Relaxed surfaces of TlBiCl6 (C2)

Miller indices refer to the conventional cell with roughly a = 6.7 Å, b = 11.7 Å, c = 6.4 Å, beta = 110.0°. A slab's termination, or an adsorbate's site, needn't be the most stable one. Unless it was free, the lattice is the bulk crystal's, which may come from another functional.

A (001) slab (3 Bi, 18 Cl and 3 Tl atoms), relaxed in r2SCAN+rVV10:
24
Lattice="6.7804 0 0 3.3965 5.8683 0 0 0 29.4261" pbc="T T F"
Cl 1.75 1.111 7.291
Cl 5.249 2.787 7.279
Cl 8.356 4.795 7.294
Bi 3.987 0.943 8.83
Tl 7.371 2.894 8.801
Cl 6.284 1.066 10.315
Cl 2.726 2.887 10.298
Cl 6.297 4.76 10.267
Cl 3.896 0.829 13.213
Cl 7.357 2.983 13.247
Cl 4.123 4.752 13.192
Bi 2.874 2.87 14.713
Tl 6.252 4.818 14.713
Cl 1.821 0.825 16.179
Cl 5.129 3.008 16.234
Cl 8.4 4.777 16.213
Cl 6.405 0.856 19.111
Cl 2.815 2.733 19.128
Cl 6.225 4.885 19.16
Tl 1.751 0.882 20.625
Bi 8.544 4.799 20.596
Cl 3.89 0.781 22.132
Cl 7.569 2.778 22.135
Cl 3.992 4.966 22.147

A (111) slab (3 Bi, 18 Cl and 3 Tl atoms), relaxed in r2SCAN+rVV10 with the first 10 atoms held:
24
Lattice="6.7804 0 0 -2.2882 9.7979 0 0 0 25.1043" pbc="T T F"
Cl 5.085 4.458 10.789
Cl 0.436 9.132 10.756
Cl 6.3 0.893 11.908
Bi 0.564 3.427 11.941
Cl 1.802 5.873 11.906
Tl 3.967 4.976 13.122
Cl 5.024 7.377 13.085
Cl 2.864 2.596 13.175
Cl -0.673 4 14.315
Cl 1.688 9.124 14.348
Cl -0.73 9.539 7.335
Cl 5.065 1.287 8.377
Cl 0.572 6.113 8.547
Bi 1.472 8.414 8.555
Tl 0.35 0.402 9.51
Cl 1.604 2.673 9.537
Cl 3.863 7.798 9.726
Cl 0.602 0.719 15.301
Cl 2.964 5.53 15.455
Bi 3.937 8.114 15.496
Tl 2.869 0.045 16.554
Cl -0.579 7.647 17.052
Cl 3.22 2.232 17.383
Cl 2.686 8.75 17.789

A (021) slab (3 Bi, 18 Cl and 3 Tl atoms), relaxed in r2SCAN+rVV10 with the first 8 atoms held:
24
Lattice="6.7741 0 0 -1.1683 8.3553 0 0 0 26.2274" pbc="T T F"
Cl -0.056 6.481 11.407
Cl 5.579 2.988 12.178
Tl 4.555 5.406 12.432
Cl 3.453 7.79 12.695
Cl 2.393 4.368 13.496
Bi 1.168 6.794 13.837
Cl 1.313 0.954 14.189
Cl 5.658 5.641 14.82
Cl 3.292 2.356 7.302
Cl 0.499 7.349 7.382
Cl 0.061 3.338 8.212
Tl 1.204 1.085 8.391
Cl 5.684 0.236 9.434
Bi 4.551 2.642 9.655
Cl 3.543 5.182 10.053
Cl 2.308 1.5 10.688
Cl 4.343 2.258 15.798
Cl 2.074 7.15 16.374
Tl 1.981 1.06 16.699
Cl 0.932 3.456 16.825
Cl 6.685 0.016 17.646
Bi 5.393 2.675 18.058
Cl 4.471 4.947 18.243
Cl 3.141 1.393 19

A (11-2) slab (4 Bi, 24 Cl and 4 Tl atoms), relaxed in r2SCAN+rVV10 with the first 11 atoms held:
32
Lattice="6.7804 0 0 1.121 11.4732 0 0 0 26.142" pbc="T T F"
Cl 7.368 8.514 10.958
Cl 5.084 3.6 11.391
Cl 3.87 10.071 11.865
Cl 1.84 5.175 12.279
Bi 0.603 2.755 12.616
Cl 6.307 0.246 12.833
Cl 5.044 6.817 13.309
Tl 3.98 4.421 13.625
Cl 2.863 2.061 13.997
Cl 1.7 8.62 14.43
Cl 6.145 3.618 14.905
Cl 3.967 4.726 6.457
Cl 5.989 8.144 7.223
Tl 5.481 5.69 7.976
Cl 2.837 10.102 8.386
Cl 0.772 5.066 8.918
Cl 5.246 0.086 9.237
Bi 5.088 9.181 9.584
Cl 4.019 6.683 9.87
Cl 1.593 1.759 10.282
Tl 1.7 10.848 10.619
Cl 5.306 10.134 15.303
Bi 4.028 7.742 15.63
Cl 2.975 5.245 15.866
Cl 0.569 0.374 16.379
Tl 7.372 9.305 16.667
Cl 6.243 6.946 16.942
Cl 4.294 2.091 17.712
Cl 2.761 8.546 17.912
Cl 0.828 3.578 18.152
Bi 6.48 1.423 18.533
Cl 6.425 10.132 18.831

A (001) slab (4 Bi, 24 Cl and 4 Tl atoms), relaxed in r2SCAN+rVV10 with the first 10 atoms held:
32
Lattice="6.7804 0 0 3.3965 5.8683 0 0 0 35.3682" pbc="T T F"
Bi 2.878 2.872 14.713
Tl 6.256 4.82 14.713
Cl 1.803 0.839 16.199
Cl 8.421 4.796 16.224
Cl 5.138 2.993 16.254
Cl 6.391 0.821 19.114
Cl 2.814 2.76 19.144
Cl 6.251 4.882 19.17
Tl 1.751 0.874 20.655
Bi 8.55 4.794 20.655
Cl 1.752 1.111 7.291
Cl 5.252 2.781 7.28
Cl 8.353 4.797 7.296
Bi 3.987 0.942 8.835
Tl 7.372 2.893 8.804
Cl 6.283 1.068 10.317
Cl 2.728 2.889 10.304
Cl 6.297 4.757 10.271
Cl 3.89 0.829 13.211
Cl 7.363 2.987 13.246
Cl 4.13 4.752 13.194
Cl 7.499 2.75 22.122
Cl 3.893 0.825 22.158
Cl 4.024 4.936 22.175
Cl 1.717 0.941 25.097
Cl 5.298 2.777 25.051
Cl 8.49 4.655 25.064
Bi 4.039 0.852 26.534
Tl 7.423 2.805 26.564
Cl 6.264 1.027 28.089
Cl 2.782 2.7 28.073
Cl 6.462 4.702 28.077
